Relaxed structures: R-3m KNdTe2(0001) on Pnma BaCl2(001)

2 cells of KNdTe2(0001) on 1 of BaCl2(001), with [11-20] along [010]; the film is strained by +2.4% and −1.7% in the plane and −0.2% along its normal. The learned potential PET-MAD placed the film on the substrate, for up to three pairs of terminations. DFT then relaxed up to 6 Å on each side of the interface, with the rest of the substrate held and the rest of the film rigid, and the same atoms of each slab alone.

The interface (8 Ba, 16 Cl, 6 K, 6 Nd and 12 Te atoms), relaxed in r2SCAN+rVV10:
48
Lattice="4.7076 0 0 0 7.8231 0 0 0 56" pbc="T T F"
Cl 3.527 7.705 6.931
Ba 1.172 5.918 7.61
Cl 1.17 2.825 7.671
Cl 3.528 4.966 9.239
Ba 3.517 1.917 9.523
Cl 1.172 7.586 10.185
Cl 1.179 3.673 11.62
Ba 3.531 5.859 12.132
Cl 3.531 1.125 12.6
Cl 1.177 6.699 13.903
Ba 1.177 1.964 14.371
Cl 3.531 4.143 14.866
Cl 3.531 0.231 16.348
Ba 1.177 5.876 16.843
Cl 1.177 2.787 17.311
Cl 3.531 5.036 18.615
Ba 3.531 1.947 19.082
Cl 1.183 7.585 19.581
Cl 1.198 3.678 21.006
Ba 3.557 5.901 21.48
Cl 3.554 1.095 22.093
Cl 1.207 6.778 23.449
Ba 1.203 2.104 23.914
Cl 3.556 3.98 23.89
K 3.568 6.455 25.375
Te 3.576 1.394 27.139
Te 1.22 5.172 27.345
Nd 1.223 0.051 28.978
Nd 3.576 3.953 29.04
Te 1.223 2.684 30.769
Te 3.577 6.596 30.769
K 3.576 1.359 33.053
K 1.222 5.271 33.053
Te 1.222 0.034 35.338
Te 3.575 3.945 35.338
Nd 1.223 2.664 37.101
Nd 3.577 6.575 37.101
Te 3.577 1.381 38.866
Te 1.223 5.292 38.866
K 1.222 0.056 41.15
K 3.576 3.967 41.15
Te 1.222 2.641 43.435
Te 3.575 6.553 43.435
Nd 3.576 1.39 45.237
Nd 1.223 5.265 45.243
Te 3.579 3.975 47.045
Te 1.224 0.125 47.069
K 3.58 6.638 48.991

The strained slab of R-3m KNdTe2(0001) alone (6 K, 6 Nd and 12 Te atoms), relaxed in r2SCAN+rVV10:
24
Lattice="4.7076 0 0 0 7.8231 0 0 0 38.4" pbc="T T F"
K 3.591 6.508 7.441
Te 3.591 1.367 9.338
Te 1.238 5.2 9.341
Nd 1.238 0.074 11.088
Nd 3.592 3.944 11.127
Te 1.238 2.692 12.867
Te 3.591 6.604 12.867
K 3.59 1.367 15.15
K 1.236 5.279 15.15
Te 1.236 0.042 17.436
Te 3.59 3.953 17.436
Nd 1.237 2.672 19.198
Nd 3.591 6.583 19.198
Te 3.591 1.389 20.964
Te 1.238 5.3 20.964
K 1.236 0.064 23.248
K 3.59 3.975 23.248
Te 1.236 2.649 25.533
Te 3.59 6.561 25.533
Nd 3.591 1.398 27.335
Nd 1.237 5.273 27.341
Te 3.593 3.983 29.143
Te 1.238 0.133 29.166
K 3.594 6.646 31.088
